Relaxed surfaces of TlDyS2 (R-3m)

Miller indices refer to the conventional cell with roughly a = 4.0 Å, c = 22.5 Å. A slab's termination, or an adsorbate's site, needn't be the most stable one. Unless it was free, the lattice is the bulk crystal's, which may come from another functional.

A (10-14) slab (5 Dy, 10 S and 5 Tl atoms), relaxed in r2SCAN+rVV10:
20
Lattice="3.9837 0 0 0 8.7626 0 0 0 27.4778" pbc="T T F"
Tl 1.992 3.273 7.763
S 0 5.779 7.804
S 0 0.694 8.009
Dy 1.992 7.568 8.093
Dy 0 0.87 10.738
S 1.992 7.725 10.685
Tl 0 5.235 10.815
S 1.992 2.728 10.938
S 0 0.726 13.462
Dy 1.992 2.57 13.739
Tl 1.992 6.951 13.739
S 0 4.414 14.016
S 1.992 2.413 16.54
Dy 0 4.27 16.74
Tl 0 8.668 16.663
S 1.992 6.178 16.793
Dy 1.992 6.335 19.385
S 0 4.446 19.469
Tl 1.992 1.867 19.714
S 0 8.124 19.674

A (10-14) slab (7 Dy, 14 S and 7 Tl atoms), relaxed in r2SCAN+rVV10 with the first 10 atoms held:
28
Lattice="3.9837 0 0 0 8.7626 0 0 0 33.3505" pbc="T T F"
Dy 1.992 2.57 13.739
Tl 1.992 6.951 13.739
S 0 4.443 13.935
S 1.992 2.509 16.479
Tl 0 0 16.675
Dy 0 4.381 16.675
S 1.992 6.254 16.871
S 0 4.32 19.415
Tl 1.992 1.811 19.612
Dy 1.992 6.192 19.612
Tl 1.992 3.256 7.767
S 0 5.772 7.764
S 0 0.678 8.029
Dy 1.992 7.551 8.089
S 1.992 7.681 10.69
Dy 0 0.827 10.755
Tl 0 5.185 10.782
S 1.992 2.678 10.934
S 0 0.713 13.504
S 0 8.049 19.846
S 1.992 6.085 22.416
Tl 0 3.578 22.569
Dy 0 7.936 22.595
S 1.992 1.082 22.66
Dy 1.992 1.211 25.262
S 0 8.085 25.321
S 0 2.99 25.587
Tl 1.992 5.506 25.584
